Relaxed structures: amorphous SiO2/HfO2 with an oxide layer of 75% Ho and 25% Sc

Each slab has the added oxide between SiO2 below and HfO2 above. Learned potentials melted, quenched and relaxed it. DFT then relaxed only its middle, for up to 12 steps.

A slab (Hf24Ho6O108Sc2Si24), relaxed in r2SCAN:
164
Lattice="10.5 0 0 0 10.5 0 0 0 29" pbc="T T F"
O 2.17 0.05 5.215
O 4.675 0.869 5.24
O 9.89 1.242 5.174
O 7.197 1.579 5.417
O 4.207 8.718 5.576
O 5.341 3.475 5.695
Si 3.661 10.243 5.845
Si 0.76 0.581 5.867
Si 5.706 1.906 5.96
O 4.379 6.017 5.954
O 2.787 3.875 6.056
Si 8.631 1.666 6.167
Si 4.265 4.461 6.409
Si 4.683 7.5 6.567
O 0.191 9.733 6.574
O 0.354 4.46 6.725
O 1.183 1.843 6.792
O 8.65 3.185 6.756
O 6.298 7.531 6.828
Si 1.56 3.396 7.004
O 8.454 5.859 7.131
O 8.646 0.603 7.41
Si 9.352 4.511 7.36
O 3.704 10.429 7.47
O 5.608 1.663 7.577
Si 7.62 7.162 7.715
O 8.622 8.437 7.712
Si 9.533 9.768 7.716
O 3.813 7.754 7.922
O 4.452 4.374 8.033
Si 4.726 0.668 8.5
O 2.054 3.38 8.549
O 9.582 4.357 8.956
Si 3.196 4.393 9.1
O 2.498 5.837 9.055
O 1.347 8.071 9.092
Si 2.847 7.399 9.185
O 10.19 10.007 9.183
O 7.466 6.837 9.302
O 5.616 10.284 9.579
O 3.969 1.447 9.746
Si 0.386 8.868 10.099
Si 8.956 4.132 10.403
O 7.358 3.792 10.486
O 3.646 4.138 10.607
O 3.454 7.831 10.592
Si 8.347 6.941 10.66
O 9.529 8.081 10.703
Si 4.979 0.704 10.834
O 9.117 5.593 11.102
O 9.711 2.963 11.191
O 6.099 1.696 11.444
O 1.066 9.296 11.508
Si 6.649 3.164 11.802
O 7.302 7.314 11.795
O 4.331 10.461 12.087
Si 3.848 4.16 12.2
Sc 3.102 8.821 12.229
O 5.493 4.135 12.394
O 3.254 2.725 12.744
Si 9.456 2.542 12.761
O 9.542 0.95 12.917
Ho 9.712 9.357 12.905
O 7.779 2.961 13.004
O 3.177 5.369 13.03
O 5.1 8.187 13.054
Si 6.697 7.882 13.156
O 7.434 9.324 13.439
O 10.368 3.527 13.626
Ho 1.036 5.295 14.133
O 2.548 8.219 14.079
Si 3.574 2.107 14.215
O 9.949 6.788 14.245
Ho 5.474 10.292 14.291
O 5.203 2.061 14.363
O 6.805 6.84 14.387
O 3.141 0.58 14.53
Ho 4.272 6.877 14.67
O 10.347 9.556 14.887
Sc 6.865 2.983 15.146
O 2.923 3.151 15.27
O 8.9 2.129 15.496
O 8.287 4.566 15.47
O 5.056 4.87 15.606
Hf 8.558 6.699 15.643
O 2.606 5.704 15.745
Ho 1.921 9.709 15.739
O 4.901 8.784 15.763
Hf 9.021 0.079 16.003
O 6.785 0.765 15.958
Si 9.468 3.564 16.024
O 0.406 4.32 16.03
Si 3.546 4.42 16.056
O 7.923 8.652 16.192
O 0.449 0.533 16.82
O 6.401 3.219 17.112
O 7.085 6.399 17.278
Hf 6.171 8.288 17.279
O 9.684 6.469 17.355
O 3.772 4.117 17.632
Hf 5.832 1.381 17.729
O 3.846 1.454 17.682
O 9.346 3.453 17.658
O 4.696 6.843 17.767
Hf 5.768 4.992 17.922
O 8.906 10.375 17.932
Hf 0.529 5.031 18.061
O 2.197 9.442 18.056
O 5.57 9.974 18.259
O 1.744 6.415 18.732
Hf 0.474 0.026 18.761
O 1.437 3.484 18.808
O 7.25 1.537 19.223
Hf 3.161 2.833 19.24
Ho 8.482 6.628 19.198
O 7.166 8.34 19.202
Hf 3.637 10.287 19.246
O 7.224 4.694 19.3
Hf 8.537 3.126 19.434
Hf 3.502 6.705 19.393
O 2.048 1.063 19.59
Hf 7.98 10.082 19.613
O 9.86 4.918 19.804
O 4.527 4.972 19.793
O 9.86 8.909 19.783
O 9.805 1.415 19.876
O 4.713 1.495 19.918
O 4.267 8.473 19.938
O 3.405 3.222 21.514
O 8.656 3.216 21.509
O 3.398 6.731 21.517
O 8.65 6.726 21.51
O 3.396 10.229 21.515
O 8.646 10.226 21.508
O 0.683 3.223 21.702
O 5.933 3.224 21.702
O 0.676 6.725 21.709
O 5.925 6.726 21.711
O 0.674 10.227 21.709
O 5.924 10.225 21.71
Hf 4.812 1.476 21.997
Hf 10.062 1.475 21.994
Hf 4.816 4.973 21.998
Hf 10.067 4.971 21.993
Hf 4.809 8.477 22.003
Hf 10.061 8.476 21.995
Hf 2.149 3.223 23.096
Hf 7.4 3.221 23.093
Hf 2.147 6.726 23.099
Hf 7.4 6.723 23.095
Hf 2.145 10.227 23.099
Hf 7.397 10.224 23.095
O 0.998 1.479 23.523
O 3.44 1.476 23.471
O 6.25 1.477 23.523
O 8.69 1.47 23.468
O 1.003 4.973 23.522
O 3.444 4.974 23.467
O 6.256 4.972 23.523
O 8.695 4.97 23.461
O 0.998 8.476 23.522
O 3.439 8.481 23.475
O 6.251 8.475 23.525
O 8.691 8.476 23.465

A slab (Hf24Ho6O108Sc2Si24), relaxed in r2SCAN:
164
Lattice="10.5 0 0 0 10.5 0 0 0 29" pbc="T T F"
O 2.688 8.373 5.15
O 8.114 7.74 5.247
O 5.634 8.903 5.189
O 8.917 5.226 5.482
O 0.233 7.231 5.471
O 9.83 2.774 5.694
O 2.514 5.866 5.819
O 7.098 3.295 5.898
Si 9.237 6.753 5.91
Si 4.132 8.754 5.851
O 1.936 1.716 5.97
Si 1.753 7.309 5.997
Si 7.04 8.724 5.994
O 4.945 4.82 6.14
O 4.581 2.198 6.159
Si 8.638 3.799 6.195
O 7.721 10.191 6.213
Si 0.407 1.832 6.521
O 3.812 10.216 6.459
O 10.269 0.332 6.566
Si 5.612 3.394 6.563
Si 3.354 1.25 6.671
Si 3.883 5.871 6.715
O 4.424 7.41 6.74
Si 8.854 0.055 7.325
O 9.16 6.843 7.533
O 6.888 8.104 7.515
O 1.863 7.658 7.617
O 8.757 3.938 7.822
O 0.353 2.418 8.06
O 3.043 1.366 8.239
O 8.46 1.379 8.175
O 5.71 3.415 8.168
O 3.432 5.638 8.27
Si 8.254 7.881 8.387
O 9.001 9.326 8.37
Si 9.342 2.672 8.653
Si 2.546 6.866 8.895
Si 5.686 2.91 9.682
O 3.386 8.011 9.681
Si 3.082 1.658 9.834
O 7.985 7.288 9.814
O 4.038 3.057 10.007
O 6.209 1.501 10.127
O 9.528 2.856 10.217
O 1.707 6.095 10.165
O 1.677 2.283 10.326
O 10.493 0.393 10.494
O 6.342 4.063 10.679
O 3.705 0.564 10.781
Si 0.212 1.95 10.896
O 0.592 8.235 11.017
Si 4.18 8.011 11.107
O 5.653 8.677 11.111
Sc 3.405 4.688 11.203
O 4.511 6.426 11.385
Ho 6.794 6.668 11.352
Si 0.766 6.692 11.485
Si 0.007 9.664 11.555
Ho 5.651 0.29 11.846
O 9.864 6.039 11.878
O 9.035 9.561 12.137
Si 6.391 3.664 12.316
O 2.235 3.784 12.324
O 3.375 8.713 12.325
O 10.478 2.313 12.435
O 1.133 10.145 12.641
O 4.794 3.814 12.676
O 6.766 2.193 12.828
O 7.355 4.826 12.848
O 1.773 6.441 12.803
Si 2.584 9.795 13.223
O 7.505 7.332 13.252
O 3.556 0.623 13.46
Hf 3.26 2.794 13.709
Hf 8.896 5.987 13.723
Si 0.179 2.948 13.888
Sc 8.306 9.093 13.853
O 6.68 10.257 13.922
O 0.33 4.614 13.973
Si 1.699 5.594 14.236
O 9.775 7.664 14.441
O 1.448 2.212 14.623
O 9.367 2.57 14.739
O 2.989 4.693 14.678
Ho 7.486 1.538 14.825
O 2.32 9.263 14.752
O 9.611 10.258 15.15
O 4.2 2.323 15.393
O 8.506 5.283 15.576
O 1.392 6.506 15.556
Hf 0.311 8.801 15.753
Ho 3.348 0.392 15.903
O 6.575 2.768 16.325
Ho 10.471 1.655 16.547
Ho 4.721 4.144 16.478
O 0.255 3.938 16.606
Si 9.378 4.811 16.816
O 1.448 0.037 16.932
O 8.588 1.067 17.444
O 2.881 3.666 17.441
Hf 1.683 5.444 17.424
O 3.703 6.133 17.442
O 9.856 8.514 17.41
O 10.069 5.983 17.706
O 8.567 3.889 17.911
O 3.867 0.195 17.958
Hf 7.079 2.445 18.222
O 5.319 3.501 18.551
O 1.604 7.127 18.692
O 0.36 1.59 18.828
O 5.339 8.327 18.886
Hf 1.913 0.233 18.995
O 6.582 0.7 19.023
Hf 3.662 7.246 19.15
O 1.299 4.35 19.227
Hf 10.036 7.566 19.206
Hf 9.197 0.248 19.303
Hf 3.435 3.634 19.36
O 0.432 9.527 19.489
Hf 5.029 10.122 19.483
Hf 9.919 3.886 19.572
O 8.546 2.188 19.937
O 8.53 8.926 19.89
O 3.111 9.181 19.94
O 3.041 1.777 19.959
O 3.523 5.502 20.048
O 9.051 5.61 19.986
O 4.561 0.25 21.604
O 9.81 0.252 21.602
O 4.556 3.76 21.601
O 9.807 3.752 21.603
O 4.562 7.252 21.601
O 9.811 7.255 21.6
O 2.034 0.254 21.798
O 7.284 0.252 21.794
O 2.031 3.753 21.798
O 7.281 3.754 21.797
O 2.037 7.255 21.792
O 7.286 7.255 21.8
Hf 3.147 2.004 22.087
Hf 8.398 2.004 22.087
Hf 3.15 5.504 22.085
Hf 8.398 5.504 22.086
Hf 3.153 9.005 22.087
Hf 8.403 9.004 22.088
Hf 0.565 0.251 23.186
Hf 5.818 0.252 23.185
Hf 0.561 3.752 23.187
Hf 5.81 3.754 23.184
Hf 0.568 7.253 23.182
Hf 5.815 7.253 23.186
O 1.711 2.002 23.614
O 4.521 2.009 23.556
O 6.961 2.002 23.61
O 9.77 2.004 23.56
O 1.711 5.504 23.608
O 4.518 5.507 23.561
O 6.96 5.502 23.611
O 9.771 5.507 23.557
O 1.718 9.002 23.609
O 4.526 9.003 23.561
O 6.967 9.005 23.612
O 9.777 9.005 23.56

A slab (Hf24Ho6O108Sc2Si24), relaxed in r2SCAN:
164
Lattice="10.5 0 0 0 10.5 0 0 0 29" pbc="T T F"
O 8.064 9.692 5.216
O 6.904 7.275 5.457
O 8.141 2.042 5.657
O 1.685 6.778 5.727
O 9.667 7.594 5.731
O 1.143 9.414 5.721
O 4.306 6.373 5.853
Si 8.178 8.204 5.921
O 1.596 1.596 6.035
O 2.412 4.269 6.095
Si 8.206 0.493 6.211
Si 0.683 7.931 6.255
O 10.346 3.455 6.41
Si 2.838 5.842 6.381
Si 5.647 7.048 6.509
Si 0.858 0.258 6.603
O 9.749 0.4 6.725
Si 1.409 3.101 6.668
Si 8.802 3.103 6.734
O 8.108 4.556 6.909
O 5.395 8.51 7.239
O 6.993 0.261 7.306
O 7.948 8.412 7.542
O 6.148 6.028 7.658
O 0.767 7.976 7.885
O 2.857 6.079 7.975
Si 6.639 9.309 7.974
O 8.52 2.298 8.13
O 1.36 10.481 8.126
Si 7.375 5.182 8.226
O 1.627 2.932 8.255
Si 0.899 9.18 8.976
O 6.852 3.969 9.16
O 8.145 6.108 9.326
Si 7.712 2.624 9.506
O 3.579 4.108 9.527
Si 2.97 5.633 9.481
O 6.409 9.35 9.546
Si 2.582 2.791 9.575
O 9.924 9.564 9.581
O 3.416 1.442 9.939
O 6.698 1.436 9.883
O 1.459 5.561 10.156
O 1.827 8.819 10.223
O 3.821 6.685 10.417
Si 6.596 0.027 10.647
O 8.685 2.796 10.777
O 1.596 3.038 10.854
Si 8.072 6.381 10.96
Si 9.329 9.221 11.036
O 9.066 7.661 11.199
Si 1.503 4.54 11.43
O 8.037 10.164 11.38
O 5.218 0.065 11.502
Si 3.827 0.969 11.498
O 8.767 5.14 11.735
O 6.703 6.688 11.728
Si 1.707 9.187 11.809
O 2.577 0.021 12.034
Si 3.437 6.648 12.001
O 2.95 5.051 12.114
O 0.08 9.486 12.142
Si 8.373 3.638 12.156
O 4.05 2.267 12.398
O 2.346 7.8 12.463
O 6.834 3.525 12.55
O 0.539 4.612 12.65
Ho 4.907 4.078 12.984
O 4.505 6.596 13.196
O 9.181 3.047 13.447
Sc 6.463 7.277 13.702
O 7.183 9.127 13.972
O 3.791 9.648 14.327
Hf 0.888 4.133 14.506
Ho 9.392 9.472 14.518
O 7.385 5.813 14.675
O 7.181 0.894 14.819
O 2.229 2.551 14.804
O 1.984 5.588 14.801
O 1.103 8.983 14.911
Ho 2.954 7.561 14.983
Hf 8.441 2.268 15.12
O 4.579 3.978 15.101
Hf 5.631 9.967 15.098
O 10.001 1.085 15.223
O 9.344 7.531 15.326
Ho 2.2 0.171 15.443
O 9.71 4.763 15.502
O 4.442 1.284 15.568
Si 3.686 2.717 15.555
Si 8.673 6.09 15.571
O 5.158 7.994 15.562
O 8.701 2.802 17.083
O 3.367 6.707 17.102
O 8.785 9.989 17.143
O 3.373 2.871 17.151
O 8.552 6.092 17.206
O 3.443 9.81 17.191
O 6.024 9.95 17.219
O 0.908 10.155 17.336
O 6.007 2.835 17.438
O 0.717 2.931 17.404
Ho 4.79 4.725 17.485
O 0.694 6.247 17.485
O 6.005 6.5 17.541
Ho 10.073 8.179 17.509
Hf 10.007 1.142 17.708
Hf 4.789 8.155 17.698
Sc 4.799 1.183 17.774
Hf 10.025 4.585 17.798
Hf 7.436 9.889 18.843
Hf 2.14 2.928 18.929
Hf 7.323 2.882 18.933
Hf 2.166 6.459 18.88
Hf 2.204 9.908 18.939
O 3.229 4.698 18.979
Hf 7.362 6.373 18.971
O 8.508 8.11 18.981
O 8.553 1.15 19.113
O 3.278 1.189 19.098
O 8.567 4.588 19.177
O 3.352 8.166 19.188
O 0.842 8.225 19.314
O 6.058 1.093 19.38
O 0.756 1.192 19.375
O 0.761 4.583 19.418
O 6.053 4.634 19.382
O 6.037 8.274 19.364
O 1.927 2.915 21.037
O 7.182 2.912 21.045
O 1.931 6.41 21.037
O 7.182 6.405 21.041
O 1.927 9.908 21.036
O 7.176 9.914 21.043
O 4.652 2.911 21.23
O 9.903 2.915 21.241
O 4.655 6.411 21.238
O 9.903 6.414 21.233
O 4.651 9.914 21.238
O 9.896 9.911 21.228
Hf 0.512 1.161 21.517
Hf 5.767 1.163 21.528
Hf 0.518 4.665 21.522
Hf 5.769 4.66 21.524
Hf 0.516 8.165 21.518
Hf 5.765 8.162 21.525
Hf 3.179 2.91 22.621
Hf 8.43 2.912 22.631
Hf 3.179 6.41 22.624
Hf 8.432 6.411 22.626
Hf 3.176 9.911 22.623
Hf 8.43 9.91 22.625
O 1.88 1.161 22.989
O 4.321 1.165 23.049
O 7.133 1.165 23.004
O 9.575 1.157 23.045
O 1.881 4.666 22.999
O 4.323 4.657 23.044
O 7.133 4.661 23.003
O 9.577 4.666 23.049
O 1.883 8.163 22.993
O 4.325 8.16 23.049
O 7.136 8.161 22.995
O 9.578 8.164 23.046

A slab (Hf24Ho6O108Sc2Si24), relaxed in r2SCAN:
164
Lattice="10.5 0 0 0 10.5 0 0 0 29" pbc="T T F"
O 3.106 8.949 5.129
O 0.48 10.253 5.159
O 5.95 8.423 5.281
O 4.925 0.256 5.61
O 8.492 9.428 5.717
Si 4.584 9.181 5.807
O 8.967 1.576 5.859
Si 1.683 9.349 5.853
Si 9.61 0.079 6.037
O 7.892 6.78 5.956
Si 7.364 8.308 6.125
O 0.907 7.991 6.246
O 6.48 2.259 6.373
O 8.209 4.13 6.549
O 10.202 5.732 6.668
Si 5.309 1.259 6.814
Si 8.014 2.541 6.781
Si 8.597 5.654 6.9
O 3.987 2.076 7.183
O 2.145 10.183 7.164
Si 0.682 6.831 7.324
O 4.511 8.769 7.401
O 10.131 0.107 7.594
O 2.105 6.207 7.696
O 7.072 8.589 7.708
O 5.833 0.377 8.077
O 1.533 2.036 8.143
Si 1.116 0.447 8.158
Si 5.747 9.278 8.347
O 8.243 2.182 8.353
Si 3.064 2.583 8.381
O 3.358 4.165 8.448
O 8.265 6.064 8.449
O 0.012 7.313 8.729
Si 2.675 5.5 9.016
Si 9.254 6.733 9.602
O 1.226 10.294 9.608
O 3.516 1.841 9.749
O 1.337 4.844 9.726
O 3.641 6.346 9.929
Si 8.251 2.215 9.954
O 5.947 9.203 9.95
O 9.839 2.75 10.256
O 7.606 0.77 10.499
O 9.546 5.475 10.597
O 8.889 7.997 10.608
Si 0.145 4.275 10.667
O 3.262 8.76 10.705
O 7.311 3.27 10.754
Si 1.921 9.611 10.884
Si 6.38 10.304 11.098
Si 3.777 7.287 11.241
Si 3.655 1.508 11.312
O 4.922 0.506 11.494
O 0.821 8.65 11.529
O 2.332 0.489 11.741
O 5.235 7.248 11.847
Si 9.715 8.693 11.866
O 0.755 3.853 12.058
Ho 0.384 1.82 12.328
O 3.609 2.725 12.286
Si 7.378 3.157 12.399
O 2.706 6.82 12.402
O 9.571 10.252 12.369
O 6.753 9.746 12.581
O 8.824 2.519 12.781
O 6.845 4.536 13.008
O 6.393 2.047 13.104
O 9.509 7.777 13.198
Ho 6.298 6.466 13.534
Ho 8.07 0.702 13.883
Si 3.281 6.647 13.906
Ho 4.81 3.277 14.038
O 4.321 5.425 13.98
Ho 4.814 10.095 14.02
O 4.166 7.974 14.332
O 0.597 1.649 14.441
O 3.826 1.438 14.845
Hf 10.45 8.645 14.76
O 1.754 9.439 14.817
O 2.105 6.624 15.062
O 6.508 0.036 15.336
O 9.038 9.831 15.344
O 0.227 4.242 15.4
Si 10.397 2.642 15.523
O 8.799 2.401 15.639
O 6.669 5.827 15.605
O 5.859 2.931 15.965
Sc 2.168 0.717 16.066
O 4.075 9.899 16.175
O 10.335 7.534 16.346
Hf 3.002 8.296 16.35
Hf 0.816 5.764 16.532
Sc 5.044 1.236 16.613
O 0.746 2.178 16.864
Si 6.019 6.584 16.888
O 4.469 7.011 16.92
Hf 7.663 9.688 16.93
Ho 7.536 3.708 16.96
O 6.894 7.943 17.041
O 1.701 9.669 17.369
O 3.322 1.466 17.747
O 6.287 0.228 17.94
O 1.909 4.681 17.898
O 9.752 5.146 17.881
O 1.941 7.189 17.863
O 9.345 10.201 18.041
O 6.253 5.431 18.053
Hf 0.372 3.393 18.51
O 9.074 2.555 18.649
Hf 0.32 8.681 18.553
O 6.449 2.776 18.73
O 8.983 7.76 18.842
Hf 2.214 5.97 19.549
Hf 9.516 0.866 19.679
Hf 5.929 1.028 19.744
Hf 2.898 1.351 19.71
Hf 5.81 4.387 19.694
Hf 9.369 6.133 19.723
O 0.946 2.003 19.751
O 0.686 7.247 19.977
O 4.387 2.554 20.105
O 4.027 5.227 20.11
O 0.532 10.004 20.102
O 4.233 10.387 20.131
O 7.688 0.158 20.248
O 0.634 4.76 20.166
O 7.702 4.953 20.237
O 2.42 0.969 21.848
O 5.921 0.969 21.851
O 9.421 0.97 21.851
O 2.422 6.221 21.857
O 5.921 6.217 21.854
O 9.425 6.221 21.854
O 2.425 3.693 22.046
O 5.923 3.69 22.048
O 2.424 8.942 22.049
O 5.924 8.94 22.046
O 9.423 8.942 22.048
O 9.424 3.694 22.051
Hf 0.674 4.809 22.339
Hf 4.174 4.807 22.337
Hf 7.674 4.806 22.336
Hf 0.672 10.057 22.332
Hf 4.175 10.055 22.331
Hf 7.675 10.056 22.334
Hf 2.424 2.219 23.434
Hf 5.923 2.218 23.437
Hf 9.424 2.218 23.437
Hf 2.422 7.471 23.442
Hf 5.923 7.469 23.438
Hf 9.423 7.47 23.439
O 0.673 0.923 23.804
O 4.173 0.923 23.802
O 7.674 0.922 23.808
O 0.672 6.175 23.812
O 4.175 6.173 23.81
O 7.674 6.174 23.807
O 0.676 3.364 23.861
O 4.173 3.364 23.862
O 7.672 3.364 23.863
O 0.673 8.617 23.861
O 4.175 8.616 23.862
O 7.672 8.615 23.862

A slab (Hf24Ho6O108Sc2Si24), relaxed in r2SCAN:
164
Lattice="10.5 0 0 0 10.5 0 0 0 29" pbc="T T F"
O 5.563 3.87 5.23
O 8.309 4.967 5.244
O 2.836 3.386 5.464
O 0.028 6.51 5.503
O 0.514 9.245 5.619
O 0.252 3.848 5.727
O 1.137 1.319 5.921
Si 7.028 4.199 5.931
Si 9.777 5.136 5.965
O 6.629 0.207 6.124
O 9.182 0.542 6.143
O 7.637 2.713 6.14
Si 4.324 3.213 6.106
O 4.456 1.588 6.234
Si 1.472 2.885 6.2
Si 0.607 7.782 6.333
O 4.326 9.26 6.283
Si 0.201 0.11 6.454
Si 7.81 1.194 6.639
Si 5.103 0.162 6.676
O 2.194 7.564 6.651
O 6.644 5.121 7.226
Si 3.623 8.075 7.222
O 4.559 6.758 7.436
O 4.365 4.037 7.528
O 9.522 5.233 7.553
O 10.154 7.907 7.657
O 1.792 2.909 7.792
Si 5.218 5.362 7.995
O 0.399 10.289 8.076
O 7.838 1.337 8.241
O 5.194 0.178 8.283
O 3.38 8.829 8.648
Si 10.381 8.952 8.889
Si 9.587 4.905 9.158
Si 1.697 3.307 9.334
O 8.808 9.012 9.367
Si 4.563 9.669 9.373
O 0.132 3.701 9.455
O 5.058 5.483 9.608
O 5.813 8.634 9.645
O 8.109 4.524 9.708
Si 7.498 1.363 9.805
O 2.62 4.538 9.793
O 6.381 2.548 10.083
O 0.906 8.745 10.107
Si 7.373 8.926 10.135
O 2.274 2.088 10.222
O 10.011 6.099 10.201
O 2.866 6.977 10.361
Si 3.652 5.563 10.46
O 7.179 10.48 10.533
O 3.854 10.48 10.58
O 8.647 2.138 10.707
Si 7.603 3.432 10.791
O 7.537 7.719 11.177
Si 1.819 7.918 11.164
Si 3.003 1.166 11.328
Si 10.28 5.915 11.83
O 4.019 5.418 12.032
O 0.435 4.524 12.196
O 0.81 7.127 12.156
O 4.2 1.887 12.252
O 7.273 3.896 12.266
O 2.707 8.7 12.263
O 1.828 0.904 12.414
Si 7.73 7.309 12.727
O 8.97 6.244 12.811
O 6.205 0.083 12.963
Ho 5.46 4.306 13.307
O 6.343 6.715 13.33
Ho 4.222 7.399 13.317
O 8.123 8.708 13.434
Si 5.004 1.077 13.47
Ho 0.937 2.906 13.486
Ho 1.877 9.857 14.055
Si 7.263 9.934 14.056
O 5.723 2.308 14.24
O 3.981 0.143 14.301
O 8.385 0.578 14.406
Sc 7.813 2.639 14.601
O 9.644 3.566 14.57
O 4.407 5.658 14.802
O 1.015 1.296 15.043
O 2.237 3.606 15.023
O 7.146 4.52 14.979
O 3.211 8.239 14.967
O 6.338 9.405 15.254
O 0.213 9.358 15.435
Hf 9.186 5.314 15.589
O 0.448 6.276 15.627
O 7.916 6.877 15.949
Hf 9.825 0.633 16.041
Ho 2.485 5.527 15.984
Hf 6.073 6.038 15.989
Hf 4.383 9.597 16.274
O 8.235 2.155 16.453
O 3.571 1 16.707
Hf 2.108 2.212 16.654
O 5.283 7.563 16.921
Sc 0.579 7.976 16.871
O 2.615 9.163 17.37
O 9.034 4.737 17.485
O 9.091 9.995 17.491
O 0.496 1.331 17.61
O 2.457 4.044 17.622
O 6.043 4.905 17.603
Ho 7.499 8.469 17.57
O 5.816 9.94 17.67
O 1.913 6.744 17.956
Hf 7.585 3.182 18.136
O 9.684 7.42 18.13
O 5.984 2.178 18.644
O 8.824 2.101 19.162
O 7.35 7.024 19.188
Hf 2.652 8.64 19.215
Hf 5.879 0.408 19.348
Hf 9.628 0.354 19.25
Hf 2.447 5.291 19.266
Hf 9.203 5.857 19.257
Hf 5.67 5.926 19.368
O 3.915 6.994 19.47
O 0.78 9.547 19.726
O 7.699 9.974 19.711
O 4.22 4.474 19.843
O 7.61 4.548 19.777
O 0.536 4.892 19.778
O 4.139 9.821 19.801
O 2.401 0.529 21.441
O 5.905 0.526 21.441
O 9.404 0.53 21.442
O 2.409 5.779 21.455
O 5.908 5.778 21.455
O 9.411 5.783 21.461
O 2.404 3.252 21.646
O 5.907 3.251 21.643
O 9.407 3.256 21.649
O 2.409 8.499 21.638
O 5.907 8.497 21.639
O 9.408 8.502 21.647
Hf 0.657 4.37 21.942
Hf 4.157 4.367 21.935
Hf 7.657 4.37 21.94
Hf 0.659 9.617 21.923
Hf 4.158 9.616 21.921
Hf 7.656 9.615 21.925
Hf 2.404 1.777 23.029
Hf 5.905 1.777 23.028
Hf 9.404 1.777 23.031
Hf 2.41 7.033 23.036
Hf 5.908 7.031 23.037
Hf 9.41 7.034 23.043
O 0.652 0.482 23.398
O 4.155 0.484 23.393
O 7.654 0.483 23.398
O 0.665 5.737 23.418
O 4.16 5.736 23.41
O 7.658 5.736 23.415
O 0.655 2.924 23.464
O 4.155 2.925 23.459
O 7.654 2.924 23.462
O 0.662 8.18 23.457
O 4.159 8.181 23.457
O 7.656 8.179 23.459

A slab (Hf24Ho6O108Sc2Si24), relaxed in r2SCAN:
164
Lattice="10.5 0 0 0 10.5 0 0 0 29" pbc="T T F"
O 8.124 0.929 5.173
O 7.974 6.078 5.317
O 0.269 1.223 5.445
O 9.106 3.44 5.373
O 7.489 8.835 5.39
O 5.513 0.102 5.486
Si 9.298 1.867 5.811
Si 7.098 10.354 5.835
O 2.879 0.58 5.985
O 4.642 2.486 6.078
Si 8.251 4.642 6.095
O 5.643 7.14 6.11
Si 7.268 7.373 6.07
O 1.047 9.253 6.25
O 6.774 4.021 6.295
O 4.247 4.987 6.332
Si 1.318 0.357 6.365
Si 4.408 0.924 6.369
O 2.831 7.26 6.429
Si 5.257 3.793 6.764
Si 4.265 6.544 6.752
Si 1.547 7.996 7.156
O 7.22 0.104 7.446
O 9.171 1.807 7.431
O 0.276 7.023 7.438
O 9.016 5.047 7.484
O 8.074 7.434 7.504
O 1.049 0.831 7.902
O 4.71 0.629 7.959
Si 9.333 6.546 8.058
O 5.75 8.758 8.263
O 5.366 3.629 8.377
O 4.401 6.579 8.374
Si 6.03 10.327 8.5
Si 10.263 1.562 8.583
O 2.059 8.61 8.563
O 0.195 3.079 8.937
O 2.837 3.448 8.936
Si 5.117 7.669 9.343
Si 4.342 3.528 9.627
O 9.591 6.636 9.692
O 9.628 0.751 9.805
Si 1.447 3.567 9.809
O 6.245 0.062 10.043
O 1.249 5.149 10.125
Si 2.418 8.802 10.148
O 6.266 7.053 10.265
O 3.968 8.332 10.284
O 5.107 2.354 10.488
Si 0.472 6.4 10.738
O 4.124 4.612 10.846
O 1.379 7.719 10.819
O 2.265 10.205 10.929
Si 6.097 1.252 11.105
O 1.433 2.641 11.111
Si 8.886 0.434 11.2
Ho 8.069 7.413 11.207
O 8.39 9.434 11.287
O 7.669 1.54 11.47
Sc 2.115 1.233 12.215
O 10.298 6.21 12.178
O 10.048 0.574 12.356
O 5.293 0.799 12.432
Si 3.84 4.405 12.448
O 3.262 2.935 12.863
O 3.009 5.686 13.054
O 7.529 6.765 13.135
O 5.175 8.691 13.238
O 5.223 4.455 13.338
Si 5.172 10.194 13.693
Ho 5.261 6.685 13.87
Si 10.139 0.72 13.965
Ho 1.075 5.757 14.101
O 1.203 1.012 14.162
O 8.826 4.639 14.195
O 3.809 0.354 14.347
O 9.198 2.047 14.267
Ho 4.844 2.442 14.372
Si 8.312 6.176 14.411
O 6.343 0.267 14.651
O 9.676 6.938 14.941
Si 9.527 3.449 15.025
O 9.523 10.156 15.019
O 0.594 3.836 15.119
O 6.982 6.119 15.349
O 1.545 8.87 15.684
O 4.615 7.435 15.888
Ho 7.699 1.064 16.023
O 3.385 2.784 16.035
Ho 2.406 0.571 16.06
O 6.155 2.68 16.054
O 2.147 5.812 16.072
Hf 10.129 8.527 16.322
O 8.885 3.108 16.463
O 8.128 8.292 16.826
Hf 2.757 7.682 16.863
Hf 1.797 3.83 17.016
Hf 6.253 6.889 17.025
O 3.361 9.716 17.49
O 1.167 1.853 17.61
Hf 5.073 3.282 17.614
O 5.127 5.366 17.65
O 0.702 7.443 17.802
O 10.023 9.959 17.836
O 7.729 5.619 17.921
O 7.282 0.351 17.969
O 0.178 4.692 18.075
Hf 8.744 3.874 18.338
O 3.172 4.084 18.402
O 4.322 1.669 18.503
O 6.821 3.094 18.731
O 3.458 7.395 18.702
Hf 8.138 9.162 18.675
O 6.483 7.871 18.845
Hf 0.195 0.808 19.237
Hf 3.861 0.009 19.286
O 9.282 2.251 19.335
Hf 0.21 6.274 19.439
Hf 3.801 5.697 19.511
Sc 7.241 1.368 19.735
O 9.06 7.585 19.652
Hf 7.386 6.333 19.79
O 1.944 0.023 20.006
O 9.04 5.053 20.102
O 5.673 10.37 20.139
O 8.936 10.394 20.123
O 5.645 5.278 20.203
O 1.903 5.475 20.165
O 0.284 1.147 21.785
O 3.784 1.154 21.782
O 7.284 1.154 21.784
O 0.288 6.397 21.789
O 3.785 6.405 21.787
O 7.284 6.406 21.789
O 0.286 3.871 21.98
O 3.785 3.879 21.983
O 7.288 3.88 21.977
O 0.285 9.121 21.97
O 3.786 9.127 21.984
O 7.284 9.128 21.982
Hf 2.035 4.992 22.272
Hf 5.536 4.996 22.267
Hf 9.038 4.994 22.271
Hf 2.034 10.241 22.263
Hf 5.534 10.244 22.269
Hf 9.036 10.243 22.265
Hf 0.284 2.403 23.37
Hf 3.784 2.406 23.368
Hf 7.285 2.41 23.366
Hf 0.285 7.658 23.368
Hf 3.784 7.656 23.373
Hf 7.284 7.659 23.373
O 2.033 1.111 23.735
O 5.532 1.116 23.739
O 9.034 1.113 23.737
O 2.038 6.364 23.743
O 5.533 6.365 23.741
O 9.035 6.365 23.742
O 2.033 3.553 23.8
O 5.537 3.556 23.792
O 9.035 3.555 23.797
O 2.03 8.806 23.795
O 5.535 8.807 23.801
O 9.038 8.808 23.793
